Relaxed structures from a DFT study of C at the (10-13)[1-210] symmetric tilt grain boundary in hcp Ru

They can include metastable forms and reference structures, such as a clean host or a free molecule. Learned potentials proposed many of the starting structures, and made any amorphous part.

A slab (CRu132), relaxed in r2SCAN with the first 18 atoms held:
133
Lattice="8.1123 0 0 4.0562 8.2173 0 0 0 38.53" pbc="T T F"
Ru 3.381 5.483 18.54
Ru 6.085 5.483 18.54
Ru 8.789 5.483 18.54
Ru 2.029 1.065 18.611
Ru 4.733 1.065 18.611
Ru 7.437 1.065 18.611
Ru 2.029 3.547 19.868
Ru 4.733 3.547 19.868
Ru 7.437 3.547 19.868
Ru 4.733 7.319 19.875
Ru 7.437 7.319 19.875
Ru 10.141 7.319 19.875
Ru 2.029 1.07 21.126
Ru 4.733 1.07 21.126
Ru 7.437 1.07 21.126
Ru 3.381 5.483 21.204
Ru 6.085 5.483 21.204
Ru 8.789 5.483 21.204
Ru 2.041 0.893 6.494
Ru 4.745 0.893 6.494
Ru 7.45 0.893 6.494
Ru 4.743 4.676 6.703
Ru 7.447 4.676 6.703
Ru 10.151 4.676 6.703
Ru 4.743 7.169 7.528
Ru 7.447 7.169 7.528
Ru 10.152 7.169 7.528
Ru 3.393 2.719 7.716
Ru 6.097 2.719 7.716
Ru 8.801 2.719 7.716
Ru 3.391 5.122 8.795
Ru 6.095 5.121 8.795
Ru 8.799 5.122 8.795
Ru 2.039 0.65 8.986
Ru 4.743 0.65 8.986
Ru 7.447 0.65 8.986
Ru 2.037 3.117 9.994
Ru 4.741 3.117 9.994
Ru 7.446 3.117 9.994
Ru 4.742 6.896 10.191
Ru 7.446 6.896 10.191
Ru 10.15 6.896 10.191
Ru 0.686 1.116 11.207
Ru 3.39 1.116 11.207
Ru 6.094 1.116 11.207
Ru 3.389 4.873 11.407
Ru 6.093 4.873 11.407
Ru 8.797 4.873 11.407
Ru 6.093 7.312 12.406
Ru 8.797 7.312 12.406
Ru 11.501 7.312 12.406
Ru 2.035 2.889 12.632
Ru 4.739 2.889 12.632
Ru 7.443 2.889 12.632
Ru 4.739 5.335 13.649
Ru 7.443 5.335 13.649
Ru 10.147 5.335 13.649
Ru 0.683 0.889 13.834
Ru 3.387 0.888 13.834
Ru 6.091 0.889 13.834
Ru 3.386 3.333 14.869
Ru 6.09 3.333 14.869
Ru 8.794 3.333 14.869
Ru 6.089 7.102 15.047
Ru 8.793 7.102 15.046
Ru 11.497 7.102 15.046
Ru 2.033 1.336 16.025
Ru 4.737 1.335 16.024
Ru 7.441 1.335 16.024
Ru 4.735 5.094 16.297
Ru 7.439 5.094 16.297
Ru 10.143 5.094 16.297
Ru 10.143 7.536 17.25
Ru 4.735 7.535 17.251
Ru 7.439 7.535 17.251
Ru 3.382 3.08 17.549
Ru 6.086 3.081 17.55
Ru 8.789 3.081 17.549
Ru 3.379 3.079 22.201
Ru 6.084 3.08 22.199
Ru 8.789 3.079 22.2
Ru 4.733 7.538 22.492
Ru 7.438 7.538 22.493
Ru 10.142 7.542 22.487
Ru 4.732 5.104 23.442
Ru 7.438 5.104 23.442
Ru 10.142 5.102 23.447
Ru 2.03 1.343 23.71
Ru 4.734 1.343 23.709
Ru 7.438 1.343 23.709
Ru 6.086 7.11 24.689
Ru 8.79 7.104 24.695
Ru 11.495 7.104 24.695
Ru 3.382 3.339 24.874
Ru 6.086 3.346 24.862
Ru 8.79 3.339 24.874
Ru 0.678 0.888 25.907
Ru 3.381 0.888 25.907
Ru 6.086 0.887 25.904
Ru 4.737 5.324 26.108
Ru 7.437 5.324 26.108
Ru 10.143 5.332 26.098
Ru 2.03 2.882 27.119
Ru 4.729 2.889 27.091
Ru 7.444 2.889 27.091
Ru 6.088 7.335 27.326
Ru 8.787 7.326 27.33
Ru 11.5 7.325 27.33
Ru 3.383 4.884 28.336
Ru 6.088 4.896 28.338
Ru 8.792 4.883 28.336
Ru 6.087 1.123 28.529
Ru 0.68 1.11 28.553
Ru 3.382 1.11 28.553
Ru 10.145 6.891 29.547
Ru 4.739 6.872 29.553
Ru 7.436 6.872 29.554
Ru 2.031 3.139 29.733
Ru 4.753 3.118 29.709
Ru 7.424 3.117 29.71
Ru 2.031 0.683 30.793
Ru 4.766 0.691 30.78
Ru 7.409 0.69 30.781
Ru 3.393 5.188 31
Ru 6.087 5.153 31.002
Ru 8.782 5.19 30.998
Ru 6.087 2.615 31.831
Ru 3.479 2.793 31.913
Ru 8.696 2.793 31.914
Ru 4.714 7.084 32.058
Ru 7.464 7.082 32.058
Ru 10.145 7.088 32.057
C 2.03 1.687 32.48

A slab (CRu132), relaxed in r2SCAN with the first 18 atoms held:
133
Lattice="8.1123 0 0 4.0562 8.2173 0 0 0 38.53" pbc="T T F"
Ru 3.381 5.483 18.54
Ru 6.085 5.483 18.54
Ru 8.789 5.483 18.54
Ru 2.029 1.065 18.611
Ru 4.733 1.065 18.611
Ru 7.437 1.065 18.611
Ru 2.029 3.547 19.868
Ru 4.733 3.547 19.868
Ru 7.437 3.547 19.868
Ru 4.733 7.319 19.875
Ru 7.437 7.319 19.875
Ru 10.141 7.319 19.875
Ru 2.029 1.07 21.126
Ru 4.733 1.07 21.126
Ru 7.437 1.07 21.126
Ru 3.381 5.483 21.204
Ru 6.085 5.483 21.204
Ru 8.789 5.483 21.204
C 2.037 2.779 6.094
Ru 2.034 0.896 6.398
Ru 4.772 0.864 6.476
Ru 7.412 0.863 6.477
Ru 10.147 4.629 6.649
Ru 4.774 4.709 6.698
Ru 7.408 4.71 6.699
Ru 4.731 7.152 7.524
Ru 7.45 7.153 7.523
Ru 10.147 7.202 7.542
Ru 3.433 2.714 7.747
Ru 6.091 2.716 7.713
Ru 8.751 2.713 7.748
Ru 3.386 5.132 8.79
Ru 6.09 5.123 8.814
Ru 8.794 5.13 8.79
Ru 2.033 0.655 8.962
Ru 4.73 0.655 8.98
Ru 7.45 0.655 8.981
Ru 2.034 3.12 9.998
Ru 4.747 3.118 10.006
Ru 7.432 3.119 10.006
Ru 4.738 6.9 10.188
Ru 7.442 6.9 10.188
Ru 10.146 6.881 10.185
Ru 0.684 1.116 11.202
Ru 3.383 1.117 11.202
Ru 6.089 1.115 11.206
Ru 3.383 4.875 11.403
Ru 6.089 4.876 11.415
Ru 8.794 4.875 11.403
Ru 6.089 7.313 12.406
Ru 8.793 7.315 12.407
Ru 11.497 7.315 12.407
Ru 2.032 2.891 12.636
Ru 4.736 2.888 12.635
Ru 7.44 2.887 12.635
Ru 10.144 5.336 13.646
Ru 4.735 5.337 13.651
Ru 7.441 5.337 13.651
Ru 0.681 0.89 13.831
Ru 3.383 0.889 13.831
Ru 6.088 0.886 13.83
Ru 3.383 3.333 14.87
Ru 6.088 3.334 14.868
Ru 8.792 3.333 14.87
Ru 6.086 7.102 15.048
Ru 8.791 7.103 15.048
Ru 11.495 7.103 15.048
Ru 2.031 1.335 16.024
Ru 4.735 1.337 16.024
Ru 7.439 1.337 16.024
Ru 4.734 5.096 16.297
Ru 7.438 5.096 16.297
Ru 10.142 5.096 16.297
Ru 10.142 7.534 17.249
Ru 4.734 7.536 17.251
Ru 7.438 7.536 17.251
Ru 3.381 3.081 17.549
Ru 6.085 3.08 17.546
Ru 8.789 3.08 17.549
Ru 3.379 3.079 22.198
Ru 6.083 3.079 22.198
Ru 8.787 3.079 22.198
Ru 4.733 7.538 22.492
Ru 7.437 7.538 22.492
Ru 10.141 7.538 22.492
Ru 4.733 5.104 23.445
Ru 7.437 5.104 23.445
Ru 10.141 5.104 23.445
Ru 2.029 1.346 23.71
Ru 4.733 1.346 23.71
Ru 7.437 1.346 23.71
Ru 6.085 7.109 24.687
Ru 8.789 7.109 24.687
Ru 11.493 7.109 24.687
Ru 3.381 3.345 24.869
Ru 6.085 3.345 24.869
Ru 8.789 3.345 24.869
Ru 0.676 0.888 25.908
Ru 3.38 0.888 25.908
Ru 6.084 0.888 25.908
Ru 4.733 5.324 26.106
Ru 7.437 5.324 26.106
Ru 10.141 5.323 26.106
Ru 2.029 2.881 27.115
Ru 4.733 2.881 27.115
Ru 7.437 2.881 27.115
Ru 6.085 7.331 27.326
Ru 8.79 7.331 27.326
Ru 11.494 7.331 27.326
Ru 3.381 4.897 28.336
Ru 6.085 4.896 28.336
Ru 8.789 4.897 28.336
Ru 0.676 1.119 28.539
Ru 3.381 1.119 28.538
Ru 6.085 1.119 28.538
Ru 4.733 6.871 29.542
Ru 7.437 6.871 29.542
Ru 10.141 6.871 29.542
Ru 2.029 3.127 29.727
Ru 4.733 3.127 29.727
Ru 7.438 3.127 29.727
Ru 2.03 0.725 30.811
Ru 4.735 0.725 30.811
Ru 7.439 0.725 30.811
Ru 3.381 5.175 30.996
Ru 6.085 5.175 30.996
Ru 8.789 5.175 30.996
Ru 3.381 2.684 31.822
Ru 6.085 2.684 31.822
Ru 8.789 2.684 31.822
Ru 4.734 7.115 32.034
Ru 7.439 7.115 32.034
Ru 10.143 7.115 32.034

A slab (CRu132), relaxed in r2SCAN with the first 18 atoms held:
133
Lattice="8.1123 0 0 4.0562 8.2173 0 0 0 38.53" pbc="T T F"
Ru 3.381 5.483 18.54
Ru 6.085 5.483 18.54
Ru 8.789 5.483 18.54
Ru 2.029 1.065 18.611
Ru 4.733 1.065 18.611
Ru 7.437 1.065 18.611
Ru 2.029 3.547 19.868
Ru 4.733 3.547 19.868
Ru 7.437 3.547 19.868
Ru 4.733 7.319 19.875
Ru 7.437 7.319 19.875
Ru 10.141 7.319 19.875
Ru 2.029 1.07 21.126
Ru 4.733 1.07 21.126
Ru 7.437 1.07 21.126
Ru 3.381 5.483 21.204
Ru 6.085 5.483 21.204
Ru 8.789 5.483 21.204
Ru 2.034 0.895 6.494
Ru 4.738 0.895 6.494
Ru 7.442 0.895 6.494
Ru 4.735 4.677 6.703
Ru 7.44 4.677 6.703
Ru 10.144 4.677 6.703
Ru 4.736 7.171 7.528
Ru 7.44 7.171 7.528
Ru 10.144 7.171 7.528
Ru 3.385 2.72 7.716
Ru 6.089 2.72 7.716
Ru 8.793 2.72 7.716
Ru 3.384 5.123 8.795
Ru 6.088 5.123 8.795
Ru 8.792 5.123 8.795
Ru 2.031 0.651 8.986
Ru 4.736 0.651 8.986
Ru 7.44 0.651 8.986
Ru 2.03 3.119 9.994
Ru 4.734 3.119 9.994
Ru 7.439 3.119 9.994
Ru 4.735 6.897 10.191
Ru 7.44 6.897 10.191
Ru 10.144 6.897 10.191
Ru 0.679 1.117 11.207
Ru 3.383 1.117 11.207
Ru 6.087 1.117 11.207
Ru 3.382 4.874 11.407
Ru 6.086 4.874 11.407
Ru 8.791 4.874 11.407
Ru 6.087 7.313 12.406
Ru 8.791 7.313 12.406
Ru 11.495 7.313 12.406
Ru 2.03 2.89 12.632
Ru 4.734 2.89 12.632
Ru 7.438 2.89 12.632
Ru 4.734 5.336 13.649
Ru 7.439 5.336 13.649
Ru 10.143 5.336 13.649
Ru 0.678 0.889 13.834
Ru 3.382 0.889 13.834
Ru 6.087 0.889 13.834
Ru 3.382 3.334 14.869
Ru 6.086 3.334 14.869
Ru 8.79 3.334 14.869
Ru 6.085 7.103 15.047
Ru 8.789 7.103 15.046
Ru 11.493 7.102 15.047
Ru 2.03 1.336 16.025
Ru 4.734 1.336 16.025
Ru 7.438 1.336 16.025
Ru 4.733 5.094 16.297
Ru 7.437 5.095 16.297
Ru 10.141 5.094 16.297
Ru 4.733 7.535 17.251
Ru 7.438 7.535 17.25
Ru 10.141 7.535 17.25
Ru 3.38 3.081 17.549
Ru 6.084 3.081 17.549
Ru 8.788 3.081 17.55
Ru 3.379 3.079 22.197
Ru 6.084 3.079 22.197
Ru 8.787 3.078 22.199
Ru 4.733 7.539 22.493
Ru 7.437 7.539 22.491
Ru 10.141 7.539 22.491
Ru 4.733 5.104 23.442
Ru 7.437 5.104 23.445
Ru 10.141 5.104 23.445
Ru 2.029 1.346 23.71
Ru 4.733 1.347 23.71
Ru 7.438 1.345 23.71
Ru 6.086 7.108 24.688
Ru 8.789 7.113 24.684
Ru 11.493 7.107 24.688
Ru 3.38 3.345 24.867
Ru 6.087 3.345 24.867
Ru 8.79 3.343 24.87
Ru 0.677 0.883 25.908
Ru 3.382 0.888 25.909
Ru 6.084 0.888 25.909
Ru 4.734 5.325 26.098
Ru 7.44 5.326 26.103
Ru 10.139 5.326 26.102
Ru 2.031 2.884 27.119
Ru 4.732 2.878 27.111
Ru 7.435 2.884 27.119
Ru 6.089 7.329 27.326
Ru 8.791 7.327 27.334
Ru 11.491 7.329 27.326
Ru 3.382 4.892 28.333
Ru 6.084 4.892 28.332
Ru 8.79 4.901 28.337
Ru 0.677 1.124 28.53
Ru 3.378 1.107 28.546
Ru 6.088 1.107 28.545
Ru 4.734 6.888 29.53
Ru 7.442 6.875 29.539
Ru 10.138 6.876 29.54
Ru 2.026 3.14 29.734
Ru 4.734 3.12 29.72
Ru 7.442 3.14 29.734
Ru 4.735 0.728 30.771
Ru 2.018 0.752 30.789
Ru 7.452 0.751 30.789
Ru 3.412 5.157 30.957
Ru 6.054 5.157 30.958
Ru 8.789 5.109 31.099
Ru 3.391 2.68 31.824
Ru 6.076 2.678 31.824
Ru 8.79 2.671 31.851
Ru 4.735 7.109 32.024
Ru 7.337 7.089 32.092
Ru 10.245 7.088 32.093
C 8.79 6.202 32.878

A slab (CRu132), relaxed in r2SCAN with the first 18 atoms held:
133
Lattice="8.1123 0 0 4.0562 8.2173 0 0 0 38.53" pbc="T T F"
Ru 3.381 5.483 18.54
Ru 6.085 5.483 18.54
Ru 8.789 5.483 18.54
Ru 2.029 1.065 18.611
Ru 4.733 1.065 18.611
Ru 7.437 1.065 18.611
Ru 2.029 3.547 19.868
Ru 4.733 3.547 19.868
Ru 7.437 3.547 19.868
Ru 4.733 7.319 19.875
Ru 7.437 7.319 19.875
Ru 10.141 7.319 19.875
Ru 2.029 1.07 21.126
Ru 4.733 1.07 21.126
Ru 7.437 1.07 21.126
Ru 3.381 5.483 21.204
Ru 6.085 5.483 21.204
Ru 8.789 5.483 21.204
Ru 2.044 0.893 6.494
Ru 4.748 0.893 6.493
Ru 7.452 0.893 6.494
Ru 4.745 4.676 6.703
Ru 7.449 4.676 6.703
Ru 10.154 4.676 6.703
Ru 4.745 7.169 7.528
Ru 7.45 7.169 7.528
Ru 10.154 7.169 7.528
Ru 3.395 2.719 7.716
Ru 6.099 2.719 7.716
Ru 8.803 2.719 7.716
Ru 3.393 5.122 8.795
Ru 6.097 5.121 8.795
Ru 8.801 5.121 8.794
Ru 2.041 0.65 8.986
Ru 4.745 0.65 8.986
Ru 7.449 0.65 8.986
Ru 2.039 3.117 9.994
Ru 4.744 3.117 9.994
Ru 7.447 3.118 9.994
Ru 4.744 6.896 10.191
Ru 7.448 6.896 10.191
Ru 10.152 6.896 10.191
Ru 0.688 1.116 11.207
Ru 3.392 1.116 11.207
Ru 6.096 1.116 11.207
Ru 3.39 4.873 11.407
Ru 6.094 4.873 11.407
Ru 8.799 4.873 11.407
Ru 6.094 7.312 12.406
Ru 8.798 7.312 12.406
Ru 11.503 7.312 12.406
Ru 2.037 2.889 12.632
Ru 4.741 2.889 12.632
Ru 7.445 2.889 12.632
Ru 4.741 5.336 13.649
Ru 7.445 5.336 13.649
Ru 10.149 5.336 13.649
Ru 0.684 0.889 13.834
Ru 3.388 0.889 13.834
Ru 6.092 0.889 13.835
Ru 3.387 3.333 14.869
Ru 6.091 3.333 14.869
Ru 8.795 3.333 14.869
Ru 6.09 7.102 15.047
Ru 8.794 7.102 15.047
Ru 11.498 7.102 15.047
Ru 2.034 1.335 16.025
Ru 4.738 1.336 16.025
Ru 7.442 1.336 16.025
Ru 4.736 5.094 16.297
Ru 7.44 5.094 16.297
Ru 10.144 5.094 16.297
Ru 4.736 7.535 17.25
Ru 7.44 7.535 17.25
Ru 10.144 7.535 17.25
Ru 6.086 3.081 17.55
Ru 3.382 3.081 17.55
Ru 8.79 3.081 17.55
Ru 3.38 3.077 22.202
Ru 6.084 3.077 22.202
Ru 8.788 3.077 22.202
Ru 4.733 7.536 22.492
Ru 7.437 7.536 22.492
Ru 10.142 7.538 22.491
Ru 4.734 5.103 23.446
Ru 7.436 5.103 23.446
Ru 10.141 5.104 23.445
Ru 2.029 1.345 23.707
Ru 4.733 1.344 23.71
Ru 7.438 1.343 23.71
Ru 6.086 7.108 24.686
Ru 8.789 7.108 24.686
Ru 11.494 7.108 24.687
Ru 3.382 3.343 24.871
Ru 6.086 3.342 24.869
Ru 8.79 3.343 24.871
Ru 0.675 0.888 25.905
Ru 3.382 0.888 25.905
Ru 6.085 0.881 25.907
Ru 4.737 5.322 26.106
Ru 7.435 5.322 26.106
Ru 10.142 5.322 26.103
Ru 2.03 2.88 27.117
Ru 4.73 2.877 27.115
Ru 7.441 2.877 27.115
Ru 6.087 7.337 27.318
Ru 8.786 7.324 27.325
Ru 11.5 7.324 27.325
Ru 3.382 4.893 28.33
Ru 6.086 4.902 28.345
Ru 8.789 4.893 28.33
Ru 6.086 1.116 28.537
Ru 0.681 1.107 28.552
Ru 3.379 1.107 28.553
Ru 10.143 6.871 29.533
Ru 4.727 6.878 29.552
Ru 7.445 6.877 29.554
Ru 2.03 3.112 29.739
Ru 4.745 3.13 29.727
Ru 7.428 3.13 29.727
Ru 4.762 0.735 30.782
Ru 7.414 0.735 30.783
Ru 2.031 0.77 30.845
Ru 3.369 5.122 30.967
Ru 6.085 5.138 30.963
Ru 8.802 5.123 30.967
Ru 6.086 2.676 31.837
Ru 3.418 2.718 31.852
Ru 8.753 2.717 31.853
Ru 10.144 7.106 32.022
Ru 4.605 7.129 32.098
Ru 7.57 7.13 32.099
C 6.087 8.067 32.749

A slab (CRu131), relaxed in r2SCAN with the first 18 atoms held:
132
Lattice="8.1123 0 0 4.0562 8.2173 0 0 0 38.53" pbc="T T F"
Ru 3.381 5.483 18.54
Ru 6.085 5.483 18.54
Ru 8.789 5.483 18.54
Ru 2.029 1.065 18.611
Ru 4.733 1.065 18.611
Ru 7.437 1.065 18.611
Ru 2.029 3.547 19.868
Ru 4.733 3.547 19.868
Ru 7.437 3.547 19.868
Ru 4.733 7.319 19.875
Ru 7.437 7.319 19.875
Ru 10.141 7.319 19.875
Ru 2.029 1.07 21.126
Ru 4.733 1.07 21.126
Ru 7.437 1.07 21.126
Ru 3.381 5.483 21.204
Ru 6.085 5.483 21.204
Ru 8.789 5.483 21.204
Ru 2.031 0.896 6.493
Ru 4.735 0.896 6.493
Ru 7.439 0.896 6.493
Ru 4.733 4.679 6.702
Ru 7.437 4.679 6.702
Ru 10.141 4.679 6.702
Ru 4.734 7.172 7.527
Ru 7.438 7.172 7.527
Ru 10.142 7.172 7.527
Ru 3.383 2.722 7.715
Ru 6.087 2.722 7.715
Ru 8.791 2.722 7.715
Ru 3.382 5.124 8.794
Ru 6.086 5.124 8.794
Ru 8.79 5.124 8.794
Ru 2.03 0.653 8.985
Ru 4.734 0.653 8.985
Ru 7.438 0.653 8.985
Ru 2.029 3.12 9.993
Ru 4.733 3.12 9.993
Ru 7.437 3.12 9.993
Ru 4.734 6.899 10.19
Ru 7.438 6.899 10.19
Ru 10.142 6.899 10.19
Ru 0.678 1.119 11.206
Ru 3.382 1.119 11.206
Ru 6.086 1.119 11.206
Ru 3.381 4.875 11.406
Ru 6.085 4.875 11.406
Ru 8.789 4.875 11.406
Ru 6.086 7.315 12.406
Ru 8.79 7.315 12.406
Ru 11.494 7.315 12.406
Ru 2.028 2.891 12.631
Ru 4.733 2.891 12.631
Ru 7.437 2.891 12.631
Ru 4.733 5.337 13.649
Ru 7.437 5.337 13.649
Ru 10.142 5.337 13.648
Ru 0.677 0.89 13.834
Ru 3.381 0.89 13.834
Ru 6.085 0.891 13.834
Ru 3.381 3.335 14.868
Ru 6.086 3.335 14.868
Ru 8.79 3.335 14.868
Ru 6.084 7.103 15.046
Ru 8.788 7.103 15.046
Ru 11.493 7.103 15.046
Ru 2.029 1.337 16.024
Ru 4.733 1.337 16.024
Ru 7.437 1.337 16.025
Ru 4.732 5.095 16.296
Ru 7.437 5.095 16.297
Ru 10.141 5.094 16.296
Ru 10.141 7.535 17.25
Ru 4.733 7.535 17.25
Ru 7.437 7.536 17.25
Ru 3.38 3.081 17.548
Ru 6.084 3.081 17.549
Ru 8.788 3.081 17.548
Ru 3.381 3.082 22.194
Ru 6.085 3.079 22.199
Ru 8.788 3.08 22.197
Ru 4.734 7.54 22.491
Ru 7.437 7.538 22.492
Ru 10.142 7.54 22.491
Ru 4.733 5.106 23.442
Ru 7.438 5.105 23.446
Ru 10.143 5.104 23.443
Ru 2.029 1.35 23.711
Ru 7.44 1.348 23.713
Ru 4.733 1.351 23.708
Ru 6.086 7.111 24.686
Ru 8.789 7.111 24.681
Ru 11.494 7.111 24.689
Ru 3.382 3.341 24.875
Ru 6.088 3.344 24.87
Ru 8.791 3.345 24.868
Ru 0.678 0.88 25.917
Ru 3.381 0.893 25.908
Ru 6.087 0.882 25.913
Ru 4.738 5.328 26.102
Ru 7.438 5.324 26.108
Ru 10.142 5.329 26.103
Ru 2.03 2.885 27.12
Ru 4.734 2.888 27.112
Ru 7.44 2.882 27.117
Ru 6.092 7.337 27.327
Ru 8.793 7.342 27.311
Ru 11.501 7.329 27.33
Ru 3.387 4.897 28.336
Ru 6.087 4.894 28.329
Ru 8.78 4.911 28.331
Ru 0.681 1.122 28.536
Ru 3.389 1.126 28.536
Ru 6.08 1.119 28.537
Ru 4.721 6.878 29.538
Ru 10.132 6.867 29.507
Ru 7.456 6.907 29.603
Ru 4.734 3.132 29.73
Ru 7.429 3.133 29.745
Ru 2.008 3.153 29.729
Ru 2.063 0.727 30.82
Ru 7.425 0.748 30.804
Ru 4.715 0.751 30.77
Ru 8.84 5.102 30.936
Ru 6.112 5.08 30.952
Ru 3.366 5.169 30.989
C 6.35 7.004 31.348
Ru 3.393 2.696 31.818
Ru 8.792 2.662 31.844
Ru 6.081 2.66 31.858
Ru 10.094 7.135 31.981
Ru 4.533 7.156 32.117

A slab (CRu131), relaxed in r2SCAN with the first 18 atoms held:
132
Lattice="8.1123 0 0 4.0562 8.2173 0 0 0 38.53" pbc="T T F"
Ru 3.381 5.483 18.54
Ru 6.085 5.483 18.54
Ru 8.789 5.483 18.54
Ru 2.029 1.065 18.611
Ru 4.733 1.065 18.611
Ru 7.437 1.065 18.611
Ru 2.029 3.547 19.868
Ru 4.733 3.547 19.868
Ru 7.437 3.547 19.868
Ru 4.733 7.319 19.875
Ru 7.437 7.319 19.875
Ru 10.141 7.319 19.875
Ru 2.029 1.07 21.126
Ru 4.733 1.07 21.126
Ru 7.437 1.07 21.126
Ru 3.381 5.483 21.204
Ru 6.085 5.483 21.204
Ru 8.789 5.483 21.204
Ru 2.032 0.895 6.494
Ru 4.737 0.895 6.494
Ru 7.441 0.895 6.494
Ru 4.734 4.678 6.703
Ru 7.438 4.678 6.703
Ru 10.143 4.678 6.703
Ru 4.735 7.171 7.528
Ru 7.439 7.171 7.528
Ru 10.143 7.171 7.528
Ru 3.384 2.721 7.716
Ru 6.088 2.721 7.716
Ru 8.792 2.721 7.716
Ru 3.383 5.123 8.794
Ru 6.087 5.123 8.794
Ru 8.791 5.123 8.794
Ru 2.031 0.651 8.986
Ru 4.735 0.651 8.986
Ru 7.439 0.651 8.986
Ru 2.03 3.119 9.994
Ru 4.734 3.119 9.994
Ru 7.438 3.119 9.994
Ru 4.735 6.897 10.19
Ru 7.439 6.897 10.19
Ru 10.143 6.897 10.19
Ru 0.679 1.118 11.207
Ru 3.383 1.118 11.207
Ru 6.087 1.118 11.207
Ru 3.382 4.874 11.407
Ru 6.086 4.874 11.407
Ru 8.79 4.874 11.407
Ru 6.086 7.314 12.406
Ru 8.791 7.314 12.406
Ru 11.495 7.314 12.406
Ru 2.029 2.89 12.632
Ru 4.733 2.89 12.632
Ru 7.437 2.89 12.632
Ru 4.734 5.336 13.649
Ru 7.438 5.337 13.649
Ru 10.142 5.337 13.649
Ru 0.678 0.89 13.834
Ru 3.382 0.889 13.834
Ru 6.086 0.889 13.834
Ru 3.382 3.334 14.869
Ru 6.086 3.334 14.869
Ru 8.79 3.334 14.869
Ru 6.085 7.102 15.046
Ru 8.789 7.103 15.046
Ru 11.493 7.102 15.046
Ru 2.03 1.336 16.024
Ru 4.734 1.336 16.024
Ru 7.437 1.336 16.024
Ru 4.733 5.094 16.297
Ru 7.437 5.094 16.297
Ru 10.141 5.094 16.297
Ru 4.733 7.535 17.25
Ru 7.437 7.536 17.25
Ru 10.141 7.536 17.25
Ru 3.38 3.081 17.549
Ru 6.084 3.081 17.549
Ru 8.788 3.08 17.549
Ru 3.378 3.08 22.198
Ru 6.085 3.08 22.198
Ru 8.788 3.08 22.201
Ru 4.733 7.537 22.491
Ru 7.439 7.54 22.49
Ru 10.14 7.54 22.49
Ru 4.733 5.101 23.442
Ru 7.439 5.103 23.444
Ru 10.139 5.103 23.444
Ru 2.029 1.344 23.712
Ru 4.733 1.349 23.706
Ru 7.438 1.344 23.712
Ru 6.086 7.11 24.686
Ru 8.789 7.102 24.7
Ru 11.493 7.11 24.686
Ru 3.38 3.342 24.868
Ru 6.088 3.342 24.868
Ru 8.79 3.333 24.883
Ru 0.676 0.884 25.916
Ru 3.379 0.887 25.907
Ru 6.086 0.887 25.907
Ru 4.734 5.326 26.094
Ru 7.436 5.325 26.104
Ru 10.144 5.325 26.103
Ru 2.028 2.887 27.113
Ru 4.733 2.881 27.11
Ru 7.439 2.887 27.113
Ru 6.085 7.331 27.333
Ru 8.79 7.337 27.324
Ru 11.496 7.33 27.334
Ru 3.388 4.908 28.312
Ru 6.08 4.909 28.312
Ru 8.79 4.899 28.335
Ru 0.678 1.107 28.545
Ru 3.384 1.116 28.531
Ru 6.084 1.117 28.531
Ru 4.734 6.847 29.547
Ru 7.427 6.882 29.561
Ru 10.152 6.882 29.561
Ru 4.734 3.131 29.7
Ru 2.014 3.136 29.763
Ru 7.454 3.136 29.761
Ru 2.089 0.675 30.834
Ru 4.734 0.696 30.784
Ru 7.38 0.675 30.834
C 8.79 2.088 30.86
Ru 8.79 5.204 30.927
Ru 3.373 5.144 30.985
Ru 6.094 5.143 30.986
Ru 3.513 2.707 31.856
Ru 5.955 2.706 31.855
Ru 4.735 7.042 32.046
Ru 7.428 7.067 32.068
Ru 10.155 7.067 32.067
